Relaxed structures: Cm ScAl3N4(010) [wurtzite (11-20)] on I4/mmm Bi2O2Se(112)

2 cells of ScAl3N4(010) on 3 of Bi2O2Se(112), with [001] along [1-10]; the film is strained by −0.6% and −1.8% in the plane and +1.1% along its normal. The learned potential PET-MAD placed the film on the substrate, for up to three pairs of terminations. DFT then relaxed up to 6 Å on each side of the interface, with the rest of the substrate held and the rest of the film rigid, and the same atoms of each slab alone.

The strained slab of Cm ScAl3N4(010) [wurtzite (11-20)] alone (72 Al, 96 N and 24 Sc atoms), relaxed in r2SCAN+rVV10:
192
Lattice="5.4935 0 0 0 20.1024 0 0 0 32" pbc="T T F"
N 1.501 2.678 6.945
Sc 5.142 8.345 6.885
N 1.5 12.729 6.945
Sc 5.142 18.396 6.885
N 1.583 7.845 7.187
N 1.583 17.896 7.187
N 5.22 0.216 7.275
Al 5.452 3.507 7.32
N 5.302 5.307 7.264
N 5.22 10.268 7.275
Al 5.452 13.558 7.32
N 5.302 15.359 7.264
Al 1.355 0.938 7.383
Al 1.355 10.989 7.383
Al 1.428 6.086 7.489
Al 1.428 16.137 7.489
Sc 2.53 3.331 8.582
N 4.219 7.768 8.601
Sc 2.53 13.382 8.582
N 4.219 17.82 8.601
Al 4.347 0.893 8.748
N 4.49 2.796 8.733
Al 4.314 5.914 8.745
Al 2.494 8.461 8.69
Al 4.347 10.944 8.748
N 4.49 12.848 8.733
Al 4.314 15.966 8.745
Al 2.494 18.512 8.69
N 2.502 0.354 8.761
N 2.506 5.399 8.808
N 2.502 10.405 8.761
N 2.506 15.45 8.808
Sc 5.24 8.394 10.25
Sc 5.24 18.445 10.25
N 1.527 2.762 10.269
Al 5.293 3.433 10.347
N 1.527 12.813 10.269
Al 5.293 13.485 10.347
N 5.232 0.411 10.38
Al 1.573 0.893 10.376
N 5.278 5.392 10.367
Al 1.634 5.984 10.409
N 1.736 7.881 10.352
N 5.232 10.462 10.38
Al 1.573 10.944 10.376
N 5.278 15.443 10.367
Al 1.634 16.035 10.409
N 1.736 17.932 10.352
Sc 2.503 3.374 11.928
N 4.274 7.796 11.925
Sc 2.503 13.426 11.928
N 4.274 17.847 11.925
N 2.535 0.374 11.962
Al 4.383 0.965 11.967
N 4.486 2.865 11.954
N 2.512 5.445 11.986
Al 4.35 5.929 11.971
Al 2.547 8.471 11.951
N 2.535 10.425 11.963
Al 4.383 11.016 11.967
N 4.486 12.916 11.955
N 2.512 15.496 11.986
Al 4.35 15.98 11.971
Al 2.547 18.522 11.951
N 5.252 0.447 13.57
Al 1.609 0.898 13.57
N 1.512 2.755 13.572
Al 5.291 3.432 13.571
N 5.292 5.388 13.57
Al 1.64 6.001 13.57
N 1.739 7.904 13.571
Sc 5.252 8.426 13.571
N 5.252 10.498 13.57
Al 1.609 10.949 13.57
N 1.512 12.806 13.572
Al 5.291 13.483 13.571
N 5.292 15.439 13.57
Al 1.64 16.052 13.57
N 1.739 17.955 13.571
Sc 5.252 18.477 13.571
N 2.545 0.362 15.189
Al 4.387 0.975 15.188
N 4.486 2.878 15.189
Sc 2.505 3.4 15.189
N 2.506 5.472 15.189
Al 4.355 5.923 15.188
N 4.259 7.781 15.19
Al 2.545 8.457 15.189
N 2.545 10.414 15.189
Al 4.387 11.026 15.188
N 4.486 12.929 15.189
Sc 2.505 13.452 15.189
N 2.506 15.524 15.189
Al 4.355 15.975 15.188
N 4.259 17.832 15.19
Al 2.545 18.509 15.189
N 5.252 0.447 16.807
Al 1.609 0.898 16.807
N 1.512 2.755 16.808
Al 5.291 3.432 16.808
N 5.292 5.388 16.807
Al 1.64 6.001 16.807
N 1.739 7.904 16.807
Sc 5.252 8.426 16.808
N 5.252 10.498 16.807
Al 1.609 10.949 16.807
N 1.512 12.806 16.808
Al 5.291 13.483 16.808
N 5.292 15.439 16.807
Al 1.64 16.052 16.807
N 1.739 17.955 16.807
Sc 5.252 18.477 16.808
N 2.545 0.362 18.425
Al 4.387 0.975 18.425
N 4.486 2.878 18.426
Sc 2.505 3.4 18.426
N 2.506 5.472 18.425
Al 4.355 5.923 18.425
N 4.259 7.781 18.427
Al 2.545 8.457 18.426
N 2.545 10.414 18.425
Al 4.387 11.026 18.425
N 4.486 12.929 18.426
Sc 2.505 13.452 18.426
N 2.506 15.524 18.425
Al 4.355 15.975 18.425
N 4.259 17.832 18.427
Al 2.545 18.509 18.426
N 5.252 0.447 20.044
Al 1.609 0.898 20.043
N 1.512 2.755 20.045
Al 5.291 3.432 20.044
N 5.292 5.388 20.044
Al 1.64 6.001 20.043
N 1.739 7.904 20.044
Sc 5.252 8.426 20.044
N 5.252 10.498 20.044
Al 1.609 10.949 20.043
N 1.512 12.806 20.045
Al 5.291 13.483 20.044
N 5.292 15.439 20.044
Al 1.64 16.052 20.043
N 1.739 17.955 20.044
Sc 5.252 18.477 20.044
N 2.534 0.365 21.642
Al 4.376 0.968 21.607
N 2.491 5.451 21.626
Al 4.33 5.923 21.618
Al 2.556 8.455 21.647
N 2.534 10.416 21.642
Al 4.376 11.019 21.607
N 2.491 15.502 21.626
Al 4.33 15.975 21.618
Al 2.556 18.506 21.647
N 4.471 2.87 21.655
Sc 2.481 3.384 21.709
N 4.286 7.793 21.714
N 4.471 12.921 21.655
Sc 2.481 13.435 21.709
N 4.286 17.844 21.714
N 5.258 0.392 23.204
N 5.254 5.387 23.248
N 5.258 10.443 23.204
N 5.254 15.439 23.248
Al 1.572 0.901 23.252
Al 5.24 3.438 23.311
Al 1.607 5.923 23.262
N 1.753 7.83 23.266
Al 1.572 10.952 23.252
Al 5.24 13.489 23.311
Al 1.607 15.974 23.262
N 1.753 17.881 23.266
N 1.484 2.761 23.385
Sc 5.28 8.368 23.404
N 1.484 12.812 23.385
Sc 5.28 18.42 23.404
Al 4.186 1.067 24.524
Al 4.186 11.118 24.524
Al 4.105 5.979 24.621
Al 4.105 16.031 24.621
N 2.557 0.302 24.741
N 2.475 5.26 24.745
Al 2.717 8.549 24.662
N 2.557 10.354 24.741
N 2.475 15.312 24.745
Al 2.717 18.6 24.662
N 4.354 2.826 24.835
N 4.354 12.877 24.835
N 4.258 7.722 25.035
N 4.258 17.773 25.035
Sc 2.414 3.323 25.103
Sc 2.414 13.374 25.103
